Relaxed point defects in LaSrInS4 (P21)

Each is one defect in a periodic cell, named by the atoms that it adds and removes. Nearby atoms may have rearranged, and its site needn't be the most stable one. Unless it was free, the lattice is the bulk crystal's, which may come from another functional.

S in place of one Sr atom (In8La8S33Sr7, charge +2), loosely relaxed in r2SCAN+rVV10:
56
Lattice="-4.4288 6.9207 -7.7374 -4.4288 -6.9207 -7.7374 -13.8361 0 -0.1489" pbc="T T T"
S -16.42 -0.195 -13.513
S -9.441 -0.184 -13.525
In -14.861 1.631 -13.036
In -7.963 1.684 -12.987
S -20.039 -0.902 -12.559
S -13.243 -1.084 -12.31
La -18.286 1.52 -12.071
La -11.534 1.474 -12.064
La -8.769 -1.94 -11.252
La -15.822 -1.945 -11.22
S -14.084 2.426 -10.846
S -7.059 2.478 -10.835
In -12.345 -2.216 -10.352
In -19.229 -1.815 -10.325
S -17.701 -3.681 -9.936
S -17.514 -0.071 -9.859
S -10.592 -3.791 -9.797
S -17.577 3.207 -9.808
S -10.75 3.207 -9.808
S -10.878 -0.288 -9.688
S -7.392 5.755 -9.053
S -14.276 5.668 -8.858
S -7.34 -1.346 -8.82
S -14.304 -1.634 -8.381
Sr -12.734 -5.59 -8.288
Sr -6.033 -5.406 -8.277
Sr -5.992 1.305 -8.195
Sr -12.824 1.549 -8.246
Sr -16.668 4.839 -7.385
Sr -9.767 -2.09 -7.324
Sr -9.725 4.929 -7.325
S -15.713 -2.397 -7.068
S -15.425 -4.556 -6.964
S -15.365 2.137 -6.912
S -8.569 -4.978 -6.797
S -8.444 2.182 -6.75
S -12.133 -3.549 -5.89
S -12.036 3.421 -5.857
S -5.192 3.369 -5.869
S -5.347 -3.629 -5.789
S -11.92 -0.118 -5.825
S -5.025 -0.205 -5.74
In -3.464 1.628 -5.399
In -10.31 1.657 -5.309
S -15.37 -1.501 -5.242
S -8.669 -1.053 -4.731
La -13.908 1.666 -4.483
La -6.949 1.482 -4.355
La -4.483 -2.01 -3.62
La -11.296 -1.865 -3.582
S -2.685 2.415 -3.193
S -9.565 2.47 -3.047
In -14.879 -2.104 -2.499
In -7.969 -1.933 -2.521
S -13.303 -0.172 -2.291
S -6.208 -0.21 -2.041

S in place of one Sr atom (In8La8S33Sr7, charge -2), loosely relaxed in r2SCAN+rVV10:
56
Lattice="-4.4288 6.9207 -7.7374 -4.4288 -6.9207 -7.7374 -13.8361 0 -0.1489" pbc="T T T"
S -16.361 -0.312 -13.556
S -9.313 -0.027 -13.411
In -14.852 1.532 -13.081
S -13.065 -1.103 -12.512
S -19.851 -1.373 -12.368
La -18.419 1.288 -12.196
La -11.443 1.508 -12.118
La -8.676 -1.834 -11.223
La -15.675 -1.971 -11.105
S -14.065 2.388 -10.918
S -7.09 2.415 -10.937
In -12.284 -1.771 -10.274
In -19.34 4.748 -10.252
In -19.178 -1.983 -10.053
S -17.539 -0.126 -9.857
S -10.72 3.305 -9.924
S -17.613 -3.805 -9.793
S -10.696 -3.595 -9.843
S -17.599 3.14 -9.801
S -10.545 -0.05 -9.735
S -14.187 5.535 -8.969
S -7.399 5.563 -8.861
S -14.129 -1.398 -8.795
S -7.331 -1.318 -8.695
Sr -12.867 -5.511 -8.327
Sr -12.948 1.379 -8.321
Sr -6.058 -5.615 -8.242
Sr -5.982 1.389 -8.245
Sr -9.846 -2.108 -7.352
Sr -9.837 4.868 -7.392
Sr -16.591 5.178 -7.345
S -15.415 -5.769 -6.969
S -15.361 2.223 -6.859
S -8.595 -4.882 -6.842
S -8.481 2.179 -6.832
S -16.421 -2.158 -6.186
S -12.185 -3.659 -5.888
S -5.516 -3.548 -5.928
S -12.025 3.326 -5.863
S -11.985 -0.202 -5.849
S -5.142 3.522 -5.845
S -5.181 -0.007 -5.741
In -3.41 -4.804 -5.598
In -10.327 1.533 -5.38
In -3.481 1.718 -5.388
S -15.292 -1.152 -4.811
S -8.74 -1.037 -4.835
La -13.929 1.668 -4.428
La -7.004 1.702 -4.368
La -4.302 -1.88 -3.757
La -11.357 -1.978 -3.578
S -9.62 2.353 -3.155
S -2.747 2.279 -3.091
In -7.878 -1.833 -2.685
S -13.285 -0.228 -2.217
S -6.21 -0.063 -2.12

S in place of one Sr atom (In8La8S33Sr7, charge +1, atomic moments summing to 0.7 μB), loosely relaxed in r2SCAN+rVV10:
56
Lattice="-4.4288 6.9207 -7.7374 -4.4288 -6.9207 -7.7374 -13.8361 0 -0.1489" pbc="T T T"
S -9.43 -0.197 -13.565
S -16.42 -0.228 -13.539
In -14.838 1.575 -13.082
In -8.004 1.656 -12.917
S -20.013 -0.948 -12.555
S -13.109 -1.093 -12.458
La -11.541 1.493 -12.092
La -18.263 1.475 -12.037
La -8.753 -1.945 -11.258
La -15.699 -1.967 -11.196
S -14.11 2.402 -10.88
S -7.07 2.447 -10.783
In -19.177 -1.866 -10.345
In -12.283 -1.889 -10.274
In -19.351 4.781 -10.153
S -17.65 -3.717 -9.948
S -10.685 -3.677 -9.82
S -17.501 -0.11 -9.844
S -10.558 -0.12 -9.793
S -17.593 3.184 -9.777
S -10.819 3.261 -9.82
S -7.426 5.744 -8.966
S -14.319 5.725 -8.86
S -7.278 -1.481 -8.799
S -14.157 -1.333 -8.814
Sr -12.782 -5.485 -8.299
Sr -6.024 -5.391 -8.279
Sr -12.862 1.42 -8.307
Sr -6.01 1.208 -8.182
Sr -16.672 4.832 -7.379
Sr -9.766 -2.07 -7.338
Sr -9.776 4.853 -7.335
S -15.369 2.126 -6.906
S -8.562 -4.868 -6.824
S -15.465 -4.52 -6.821
S -15.844 -2.47 -6.78
S -8.477 2.1 -6.803
S -12.139 -3.584 -5.875
S -11.963 -0.191 -5.862
S -12.033 3.365 -5.894
S -5.201 3.363 -5.879
S -5.345 -3.623 -5.745
S -5.062 -0.204 -5.702
In -3.481 1.619 -5.409
In -10.341 1.574 -5.341
S -15.376 -1.505 -5.059
S -8.686 -1.068 -4.735
La -13.888 1.655 -4.49
La -7.007 1.553 -4.349
La -4.495 -1.97 -3.571
La -11.315 -1.888 -3.588
S -2.685 2.36 -3.2
S -9.6 2.382 -3.122
In -7.99 -1.848 -2.497
S -13.336 -0.205 -2.282
S -6.224 -0.132 -2.024

S in place of one Sr atom (In8La8S33Sr7, charge -1, atomic moments summing to 0.6 μB), loosely relaxed in r2SCAN+rVV10:
56
Lattice="-4.4288 6.9207 -7.7374 -4.4288 -6.9207 -7.7374 -13.8361 0 -0.1489" pbc="T T T"
S -16.381 -0.29 -13.561
S -9.403 -0.119 -13.443
In -7.955 1.929 -13.236
In -14.867 1.549 -13.079
S -13.087 -1.096 -12.494
S -19.894 -1.302 -12.395
La -18.405 1.331 -12.21
La -11.483 1.482 -12.109
La -8.691 -1.9 -11.225
La -15.665 -1.954 -11.102
S -14.079 2.39 -10.905
S -7.088 2.48 -10.944
In -12.282 -1.839 -10.286
In -19.348 4.792 -10.196
In -19.172 -1.953 -10.106
S -10.688 -3.658 -9.859
S -17.535 -0.102 -9.874
S -10.75 3.257 -9.872
S -17.609 -3.77 -9.787
S -10.546 -0.101 -9.759
S -17.619 3.166 -9.816
S -14.208 5.598 -8.967
S -7.422 5.607 -8.854
S -14.11 -1.441 -8.783
S -7.323 -1.358 -8.71
Sr -12.871 -5.504 -8.327
Sr -6.071 -5.544 -8.253
Sr -12.939 1.335 -8.317
Sr -5.974 1.34 -8.251
Sr -9.843 -2.116 -7.36
Sr -9.836 4.854 -7.351
Sr -16.59 5.197 -7.362
S -15.463 -5.583 -6.969
S -15.323 2.282 -6.878
S -8.601 -4.884 -6.835
S -8.46 2.136 -6.839
S -16.359 -1.935 -6.245
S -12.188 -3.632 -5.888
S -5.486 -3.561 -5.86
S -11.994 3.346 -5.859
S -5.169 3.449 -5.878
S -11.985 -0.195 -5.834
S -5.012 -0.113 -5.756
In -10.313 1.532 -5.384
In -3.437 1.74 -5.425
S -15.278 -1.057 -4.824
S -8.705 -1.06 -4.831
La -6.987 1.606 -4.383
La -13.895 1.735 -4.434
La -11.342 -1.96 -3.58
La -4.368 -1.952 -3.642
S -9.577 2.348 -3.174
S -2.735 2.281 -3.118
In -7.912 -1.887 -2.657
S -13.301 -0.202 -2.241
S -6.2 -0.127 -2.124

S in place of one La atom (In8La7S33Sr8, charge +1), loosely relaxed in r2SCAN+rVV10:
56
Lattice="-4.4288 6.9207 -7.7374 -4.4288 -6.9207 -7.7374 -13.8361 0 -0.1489" pbc="T T T"
S -16.321 -0.186 -13.519
S -9.392 -0.235 -13.479
In -14.736 1.604 -12.967
In -7.929 1.707 -12.986
S -19.952 -1.137 -12.561
S -13.073 -1.029 -12.413
La -11.325 1.501 -12.175
La -18.349 1.438 -12.149
La -15.685 -2.015 -11.238
La -8.705 -1.97 -11.227
S -7.022 2.348 -10.794
S -13.763 2.551 -10.786
In -19.211 -1.947 -10.365
In -12.286 -1.915 -10.257
S -17.613 -3.739 -9.867
S -17.663 3.22 -9.929
S -10.317 3.611 -9.944
S -10.725 -3.763 -9.799
S -17.484 -0.188 -9.811
S -10.638 -0.079 -9.723
S -7.561 5.399 -8.993
S -14.098 5.727 -8.856
S -14.186 -1.665 -8.767
S -7.256 -1.438 -8.771
Sr -13.052 -5.272 -8.263
Sr -5.938 -5.407 -8.238
Sr -13.156 1.057 -8.241
Sr -5.942 1.317 -8.215
Sr -16.706 4.856 -7.431
Sr -16.881 -2.064 -7.284
Sr -9.727 -2.128 -7.317
Sr -9.875 4.884 -7.153
S -15.462 2.14 -6.877
S -8.487 2.192 -6.882
S -8.499 -4.933 -6.785
S -15.426 -4.785 -6.806
S -5.28 -3.634 -5.895
S -12.114 3.335 -5.939
S -12.014 -3.579 -5.763
S -11.927 -0.225 -5.816
S -5.154 -0.224 -5.774
S -5.132 3.351 -5.811
In -10.366 1.604 -5.458
In -3.465 1.438 -5.273
S -15.443 -0.918 -5.011
S -8.64 -1.003 -4.768
La -6.992 1.579 -4.498
La -13.969 1.548 -4.428
La -11.343 -1.83 -3.516
S -9.598 2.361 -3.242
S -2.715 2.358 -3.088
In -15.004 -2.148 -2.987
In -8.021 -2.039 -2.669
S -4.618 -1.598 -2.701
S -13.372 -0.274 -2.106
S -5.787 -0.051 -2.076

S in place of one La atom (In8La7S33Sr8, charge -1), loosely relaxed in r2SCAN+rVV10:
56
Lattice="-4.4288 6.9207 -7.7374 -4.4288 -6.9207 -7.7374 -13.8361 0 -0.1489" pbc="T T T"
S -16.377 -0.2 -13.595
S -9.492 -0.142 -13.431
In -14.795 1.617 -13.204
In -7.739 1.465 -12.917
S -20.026 -1.05 -12.554
S -13.056 -1.092 -12.536
La -18.249 1.57 -12.148
La -11.529 1.539 -11.981
La -15.657 -1.851 -11.312
La -8.754 -1.965 -11.188
S -14.159 2.292 -10.929
S -6.983 2.445 -10.851
In -12.326 -1.884 -10.311
In -19.234 -1.811 -10.308
S -17.656 3.334 -10.005
S -17.61 -3.59 -9.844
S -10.722 -3.649 -9.773
S -17.522 -0.06 -9.792
S -10.598 -0.14 -9.763
S -10.915 3.142 -9.717
S -14.187 -1.328 -8.856
S -14.282 5.535 -8.859
S -7.311 -1.228 -8.794
Sr -6.105 -5.867 -8.279
Sr -12.959 -5.567 -8.285
Sr -12.986 1.448 -8.276
Sr -6.01 1.655 -8.266
S -6.85 5.155 -8.329
Sr -9.641 4.801 -7.557
Sr -16.859 4.855 -7.478
Sr -16.583 -2.09 -7.362
Sr -9.765 -1.979 -7.32
S -15.387 -4.791 -6.854
S -8.409 -4.742 -6.783
S -15.406 2.192 -6.809
S -8.434 2.067 -6.736
S -12.067 -3.535 -5.97
S -12.021 3.408 -5.873
S -5.139 -3.601 -5.819
S -5.123 -0.321 -5.75
S -11.927 -0.154 -5.847
S -5.031 3.069 -5.686
In -10.346 1.63 -5.347
In -3.253 1.324 -5.107
S -15.437 -0.81 -4.962
S -8.668 -1.051 -4.693
S -5.092 -1.988 -4.518
La -13.818 1.636 -4.382
La -7.038 1.501 -4.227
La -11.278 -1.892 -3.565
S -9.618 2.434 -3.123
S -2.62 2.408 -2.981
In -15.098 -1.954 -2.83
In -7.842 -1.839 -2.485
S -13.185 -0.151 -2.186
S -6.24 -0.055 -1.9

S in place of one La atom (In8La7S33Sr8, charge -3), loosely relaxed in r2SCAN+rVV10:
56
Lattice="-4.4288 6.9207 -7.7374 -4.4288 -6.9207 -7.7374 -13.8361 0 -0.1489" pbc="T T T"
S -16.464 -0.228 -13.545
S -9.449 -0.258 -13.35
In -14.842 1.554 -13.185
In -7.983 1.675 -12.93
S -19.967 -1.157 -12.528
S -13.102 -1.08 -12.55
La -18.375 1.484 -12.139
La -11.464 1.627 -12.078
La -15.677 -1.88 -11.315
La -8.72 -1.975 -11.172
S -14.145 2.293 -10.945
S -7.04 2.402 -10.816
In -19.24 -1.911 -10.284
In -12.319 -1.878 -10.348
S -17.69 3.305 -10.007
S -17.549 -3.649 -9.878
S -10.73 -3.653 -9.789
S -17.541 -0.114 -9.81
S -10.619 -0.13 -9.775
S -10.92 3.153 -9.72
S -14.188 -1.39 -8.86
S -14.335 5.526 -8.859
S -7.317 -1.262 -8.786
Sr -13.044 -5.51 -8.26
Sr -12.975 1.412 -8.318
S -6.808 5.223 -8.321
Sr -5.95 -5.729 -8.19
Sr -5.951 1.71 -8.216
Sr -9.583 4.76 -7.557
Sr -16.866 4.86 -7.435
Sr -16.648 -2.239 -7.345
Sr -9.754 -2.041 -7.317
S -15.48 -4.952 -6.831
S -8.501 -4.817 -6.824
S -15.38 2.197 -6.801
S -8.397 2.046 -6.731
S -4.905 -0.357 -6.339
S -5.28 -3.712 -6.014
S -12.113 -3.58 -5.948
S -11.869 -0.192 -5.872
S -11.982 3.363 -5.893
S -4.999 3.124 -5.618
In -10.304 1.596 -5.344
In -3.297 1.277 -5.136
S -15.345 -0.896 -5.024
S -8.643 -1.118 -4.655
La -13.83 1.593 -4.413
S -5.007 -0.577 -4.206
La -6.932 1.385 -4.246
La -11.297 -1.94 -3.564
S -9.586 2.401 -3.134
S -2.532 2.38 -2.985
In -15.122 -1.952 -2.843
In -7.836 -1.815 -2.405
S -13.167 -0.177 -2.202
S -6.352 -0.031 -1.599

S in place of one La atom (In8La7S33Sr8, charge -5), relaxed in r2SCAN+rVV10:
56
Lattice="-4.4288 6.9207 -7.7374 -4.4288 -6.9207 -7.7374 -13.8361 0 -0.1489" pbc="T T T"
S -9.517 -0.273 -13.413
S -16.626 -0.172 -13.411
In -14.821 1.457 -13.206
In -7.964 1.608 -12.957
S -13.127 -1.103 -12.586
S -20.023 -1.104 -12.533
La -11.432 1.642 -12.107
La -18.411 1.653 -11.946
La -15.727 -1.869 -11.31
La -8.725 -1.897 -11.161
S -14.054 2.247 -10.999
S -7.252 2.087 -10.7
In -12.362 -1.914 -10.366
In -19.327 -2.017 -10.313
S -17.514 -3.682 -9.879
S -10.717 -3.633 -9.782
S -17.656 -0.219 -9.756
S -10.687 -0.125 -9.797
S -10.956 3.184 -9.717
S -17.315 3.017 -9.648
S -14.221 -1.37 -8.87
S -14.38 5.625 -8.86
S -7.356 -1.318 -8.734
S -6.655 5.075 -8.584
Sr -5.988 -5.845 -8.302
Sr -12.989 1.423 -8.315
Sr -13.076 -5.518 -8.188
Sr -5.902 1.816 -8.188
Sr -9.374 4.67 -7.646
Sr -16.938 4.932 -7.477
Sr -16.776 -2.136 -7.349
Sr -9.769 -2.071 -7.28
S -8.482 -4.883 -6.859
S -15.195 2.578 -6.775
S -15.443 -4.763 -6.74
S -8.36 1.988 -6.69
S -5.055 -0.278 -6.232
S -5.261 -3.762 -6.085
S -12.038 -3.62 -5.951
S -11.898 -0.193 -5.868
S -11.857 3.372 -5.892
S -5.019 3.174 -5.595
In -10.268 1.538 -5.28
In -3.193 1.452 -5.332
S -15.526 -0.529 -5.205
S -8.696 -1.104 -4.615
La -13.804 1.639 -4.435
S -5.008 -0.62 -4.158
La -6.871 1.336 -4.2
La -11.416 -2.053 -3.51
In -14.899 -2.215 -3.253
S -9.535 2.42 -3.097
S -2.546 2.508 -2.998
In -7.871 -1.763 -2.349
S -13.176 -0.209 -2.282
S -6.355 -0.033 -1.474

S in place of one La atom (In8La7S33Sr8, charge +2, atomic moments summing to 0.7 μB), loosely relaxed in r2SCAN+rVV10:
56
Lattice="-4.4288 6.9207 -7.7374 -4.4288 -6.9207 -7.7374 -13.8361 0 -0.1489" pbc="T T T"
S -9.469 -0.264 -13.544
S -16.325 -0.16 -13.517
In -14.752 1.638 -12.973
In -7.883 1.59 -12.951
S -20.019 -1.075 -12.545
S -13.072 -1.028 -12.415
La -18.332 1.476 -12.141
La -11.366 1.477 -12.137
La -15.687 -1.999 -11.26
La -8.71 -2.001 -11.189
S -7.034 2.377 -10.798
S -13.77 2.549 -10.78
In -19.198 -1.891 -10.369
In -12.284 -1.932 -10.27
S -17.628 -3.708 -9.877
S -17.665 3.252 -9.939
S -10.308 3.593 -9.932
S -10.731 -3.784 -9.806
S -17.468 -0.159 -9.808
S -10.635 -0.095 -9.724
S -7.553 5.388 -8.987
S -14.177 -1.691 -8.777
S -7.256 -1.465 -8.763
S -14.083 5.734 -8.844
Sr -5.963 -5.377 -8.263
Sr -13.056 -5.265 -8.256
Sr -5.981 1.327 -8.263
Sr -13.172 1.037 -8.242
Sr -16.655 4.835 -7.444
Sr -16.806 -2.113 -7.322
Sr -9.743 -2.113 -7.305
Sr -9.891 4.917 -7.16
S -15.461 2.127 -6.867
S -8.484 2.214 -6.871
S -8.489 -4.909 -6.763
S -15.442 -4.814 -6.818
S -12.131 3.367 -5.952
S -5.219 -3.651 -5.863
S -12.027 -3.545 -5.759
S -11.922 -0.211 -5.818
S -5.185 -0.23 -5.826
S -5.093 3.269 -5.829
In -10.391 1.641 -5.485
In -3.375 1.302 -5.223
S -15.468 -0.885 -5.015
S -8.609 -1.015 -4.764
La -7.072 1.562 -4.464
La -13.93 1.573 -4.422
La -11.319 -1.8 -3.51
S -9.635 2.35 -3.241
S -2.726 2.364 -3.09
In -14.986 -2.092 -2.975
In -8.009 -2.044 -2.65
S -4.609 -1.624 -2.687
S -13.358 -0.238 -2.109
S -5.781 -0.069 -2.085

S in place of one La atom (In8La7S33Sr8, charge -2, atomic moments summing to 0.6 μB), loosely relaxed in r2SCAN+rVV10:
56
Lattice="-4.4288 6.9207 -7.7374 -4.4288 -6.9207 -7.7374 -13.8361 0 -0.1489" pbc="T T T"
S -16.441 -0.234 -13.562
S -9.459 -0.255 -13.344
In -14.839 1.563 -13.173
In -7.975 1.672 -12.95
S -19.976 -1.163 -12.513
S -13.087 -1.08 -12.538
La -18.366 1.474 -12.141
La -11.47 1.629 -12.077
La -15.672 -1.875 -11.312
La -8.712 -1.961 -11.156
S -14.135 2.301 -10.936
S -7.041 2.428 -10.842
In -19.225 -1.906 -10.275
In -12.31 -1.854 -10.33
S -17.692 3.297 -10.013
S -17.555 -3.66 -9.886
S -10.731 -3.644 -9.782
S -17.542 -0.111 -9.777
S -10.594 -0.119 -9.766
S -10.899 3.161 -9.722
S -14.183 -1.376 -8.855
S -7.289 -1.252 -8.75
S -14.331 5.526 -8.845
Sr -13.021 -5.52 -8.258
Sr -12.954 1.411 -8.315
S -6.811 5.199 -8.326
Sr -5.96 -5.764 -8.185
Sr -5.984 1.726 -8.243
Sr -9.587 4.774 -7.543
Sr -16.88 4.88 -7.452
Sr -16.592 -2.285 -7.364
Sr -9.755 -2.043 -7.305
S -15.468 -4.989 -6.846
S -8.504 -4.826 -6.829
S -15.395 2.184 -6.822
S -8.411 2.05 -6.723
S -4.946 -0.436 -6.309
S -5.272 -3.703 -6.043
S -12.117 -3.581 -5.944
S -11.875 -0.202 -5.863
S -11.998 3.366 -5.896
S -4.998 3.095 -5.638
In -10.327 1.602 -5.342
In -3.259 1.331 -5.114
S -15.405 -0.863 -5.018
S -8.606 -1.104 -4.661
La -13.807 1.578 -4.402
S -4.991 -0.529 -4.23
La -6.999 1.467 -4.234
La -11.299 -1.948 -3.558
S -9.604 2.404 -3.127
S -2.557 2.377 -2.958
In -15.138 -1.978 -2.856
In -7.866 -1.846 -2.407
S -13.176 -0.189 -2.21
S -6.326 -0.051 -1.688

S in place of one In atom (In7La8S33Sr8, charge +3), loosely relaxed in r2SCAN+rVV10:
56
Lattice="-4.4288 6.9207 -7.7374 -4.4288 -6.9207 -7.7374 -13.8361 0 -0.1489" pbc="T T T"
S -16.33 -0.278 -13.582
S -9.172 0.117 -13.423
In -14.82 1.585 -13.106
S -8.045 1.838 -13.15
S -19.945 -1.178 -12.568
S -12.959 -1.086 -12.488
La -18.339 1.32 -12.188
La -11.575 1.528 -11.959
La -15.603 -2.009 -11.28
S -7.456 2.167 -11.253
La -8.665 -1.922 -11.124
S -14.12 2.342 -10.849
In -19.175 -1.933 -10.347
In -12.242 -1.878 -10.268
S -17.859 3.118 -9.971
S -17.47 -0.12 -9.895
S -10.72 3.301 -9.857
S -17.601 -3.697 -9.82
S -10.651 -3.663 -9.795
S -10.548 -0.094 -9.739
S -14.219 5.648 -8.853
S -14.123 -1.48 -8.805
S -7.192 -1.375 -8.72
S -7.295 5.42 -8.73
Sr -6.117 -5.611 -8.297
Sr -12.741 -5.5 -8.33
Sr -12.894 1.336 -8.24
Sr -5.987 1.389 -8.17
Sr -16.647 -1.668 -7.459
Sr -16.552 4.671 -7.429
Sr -9.769 -2.022 -7.315
Sr -9.805 4.77 -7.293
S -15.449 1.889 -6.901
S -15.941 -4.97 -6.825
S -8.504 2.052 -6.806
S -8.43 -4.744 -6.703
S -12.207 -3.673 -5.896
S -4.964 -3.642 -5.861
S -11.98 -0.283 -5.788
S -5.096 -0.161 -5.751
S -12.082 3.266 -5.842
S -5.144 3.497 -5.799
In -10.356 1.489 -5.315
In -3.5 1.662 -5.26
S -15.63 -1.101 -4.772
S -8.667 -1.072 -4.724
La -13.91 1.506 -4.391
La -7.032 1.624 -4.358
La -11.272 -1.984 -3.55
La -4.362 -1.738 -3.409
S -9.58 2.363 -3.129
S -2.684 2.376 -3.067
In -14.788 -1.835 -2.601
In -7.901 -1.821 -2.515
S -13.077 -0.172 -2.03
S -6.165 -0.057 -2.007

S in place of one In atom (In7La8S33Sr8, charge +1), loosely relaxed in r2SCAN+rVV10:
56
Lattice="-4.4288 6.9207 -7.7374 -4.4288 -6.9207 -7.7374 -13.8361 0 -0.1489" pbc="T T T"
S -16.348 -0.226 -13.571
S -9.554 -0.202 -13.542
In -14.768 1.597 -13.131
S -7.755 1.672 -12.977
S -19.981 -1.045 -12.559
S -13.09 -1.116 -12.473
La -18.296 1.47 -12.106
La -11.446 1.403 -12.045
La -15.673 -1.961 -11.281
La -8.782 -1.892 -11.269
S -7.059 2.561 -10.964
S -14.067 2.363 -10.894
In -19.261 -1.9 -10.365
In -12.321 -1.936 -10.278
S -17.684 3.235 -9.889
S -10.701 3.238 -9.876
S -17.658 -3.663 -9.834
S -10.703 -3.702 -9.822
S -17.526 -0.121 -9.834
S -10.624 -0.157 -9.723
S -14.192 -1.441 -8.817
S -7.302 -1.333 -8.792
S -14.219 5.549 -8.832
S -7.279 5.511 -8.741
Sr -12.859 -5.577 -8.317
Sr -12.943 1.357 -8.297
Sr -5.992 -5.604 -8.242
Sr -6.039 1.408 -8.24
Sr -9.79 -2.048 -7.352
Sr -16.708 -1.849 -7.433
Sr -16.73 4.854 -7.391
Sr -9.799 4.797 -7.324
S -15.429 2.062 -6.876
S -15.69 -4.799 -6.751
S -8.508 2.068 -6.789
S -8.394 -4.736 -6.742
S -12.144 -3.634 -5.917
S -12.093 3.318 -5.866
S -5.097 -0.277 -5.764
S -11.984 -0.24 -5.815
S -5.181 3.296 -5.81
S -4.771 -3.803 -5.708
In -10.383 1.541 -5.336
In -3.47 1.545 -5.278
S -15.571 -1.026 -4.811
S -8.67 -1.083 -4.742
La -13.941 1.551 -4.408
La -7.038 1.522 -4.344
La -11.253 -1.953 -3.555
La -4.296 -1.836 -3.414
S -9.624 2.362 -3.128
S -2.704 2.394 -3.086
In -14.787 -1.837 -2.618
In -7.913 -1.915 -2.546
S -13.061 -0.118 -2.094
S -6.203 -0.136 -1.994

S in place of one In atom (In7La8S33Sr8, charge +2, atomic moments summing to 0.7 μB), loosely relaxed in r2SCAN+rVV10:
56
Lattice="-4.4288 6.9207 -7.7374 -4.4288 -6.9207 -7.7374 -13.8361 0 -0.1489" pbc="T T T"
S -16.31 -0.252 -13.584
S -9.494 -0.243 -13.5
In -14.77 1.601 -13.131
S -7.827 1.806 -12.994
S -19.998 -1.051 -12.552
S -13.026 -1.125 -12.467
La -18.264 1.397 -12.156
La -11.498 1.425 -11.999
La -15.636 -1.984 -11.277
La -8.743 -1.942 -11.186
S -7.179 2.451 -11.128
S -14.079 2.349 -10.876
In -19.235 -1.904 -10.364
In -12.288 -1.927 -10.253
S -17.789 3.199 -9.951
S -17.497 -0.115 -9.863
S -10.684 3.254 -9.878
S -17.644 -3.668 -9.827
S -10.689 -3.706 -9.792
S -10.594 -0.145 -9.71
S -14.171 -1.471 -8.801
S -7.251 -1.327 -8.757
S -14.214 5.571 -8.84
S -7.275 5.424 -8.744
Sr -12.805 -5.561 -8.333
Sr -6.024 -5.619 -8.262
Sr -12.94 1.334 -8.271
Sr -6.011 1.415 -8.206
Sr -16.716 -1.78 -7.463
Sr -16.682 4.81 -7.402
Sr -9.772 -2.039 -7.331
Sr -9.797 4.775 -7.312
S -15.434 2.05 -6.879
S -8.514 2.048 -6.798
S -15.76 -4.786 -6.74
S -8.382 -4.743 -6.727
S -12.152 -3.653 -5.926
S -12.09 3.306 -5.86
S -4.873 -3.741 -5.753
S -11.995 -0.261 -5.795
S -5.101 -0.213 -5.774
S -5.179 3.367 -5.798
In -10.386 1.52 -5.334
In -3.473 1.592 -5.269
S -15.617 -1.025 -4.814
S -8.663 -1.083 -4.737
La -13.929 1.557 -4.409
La -7.048 1.565 -4.344
La -11.246 -1.975 -3.558
La -4.349 -1.753 -3.415
S -9.625 2.348 -3.129
S -2.692 2.389 -3.071
In -14.782 -1.796 -2.646
In -7.913 -1.911 -2.542
S -13.055 -0.131 -2.077
S -6.2 -0.115 -1.997

Sr in place of one S atom (In8La8S31Sr9, charge +2), loosely relaxed in r2SCAN+rVV10:
56
Lattice="-4.4288 6.9207 -7.7374 -4.4288 -6.9207 -7.7374 -13.8361 0 -0.1489" pbc="T T T"
S -16.398 -0.276 -13.485
S -9.445 -0.052 -13.439
In -7.667 1.806 -13.38
In -14.828 1.481 -12.776
S -19.947 -1.152 -12.62
S -13.116 -1.008 -12.385
La -18.428 1.389 -12.082
La -11.38 1.628 -12.058
La -15.665 -1.965 -11.243
La -8.751 -1.712 -11.249
S -7.147 2.378 -10.898
S -14.009 2.458 -10.728
In -19.3 -1.965 -10.386
In -12.313 -1.768 -10.184
S -10.603 -3.508 -9.896
S -17.574 -0.172 -9.864
S -17.633 3.135 -9.856
S -17.641 -3.7 -9.768
S -10.623 -0.01 -9.684
S -10.808 3.326 -9.732
Sr -15.619 -5.481 -8.769
S -7.262 -1.284 -8.774
S -14.23 -1.614 -8.701
S -7.28 5.411 -8.736
S -14.22 5.8 -8.733
Sr -6.23 -5.655 -8.171
Sr -12.885 1.367 -8.202
Sr -6.067 1.471 -8.225
Sr -11.849 -5.375 -8.09
Sr -16.902 -1.688 -7.396
Sr -16.725 4.673 -7.389
Sr -9.68 -1.965 -7.297
Sr -9.706 4.758 -7.258
S -15.458 1.946 -6.861
S -8.769 -4.889 -6.784
S -8.527 2.032 -6.735
S -5.249 -3.494 -5.841
S -11.97 -0.297 -5.771
S -12.07 3.254 -5.762
S -5.183 3.424 -5.776
S -12.204 -3.674 -5.724
S -5.082 -0.13 -5.71
In -10.361 1.47 -5.253
In -3.504 1.667 -5.197
S -15.576 -1.11 -4.797
S -8.684 -1.056 -4.649
La -13.984 1.46 -4.4
La -6.967 1.591 -4.342
La -11.282 -2.012 -3.518
La -4.35 -1.999 -3.509
S -9.488 2.391 -3.084
S -2.643 2.459 -3.034
In -14.93 -2.163 -2.674
In -7.892 -1.727 -2.427
S -13.219 -0.261 -2.092
S -5.995 -0.112 -2.1
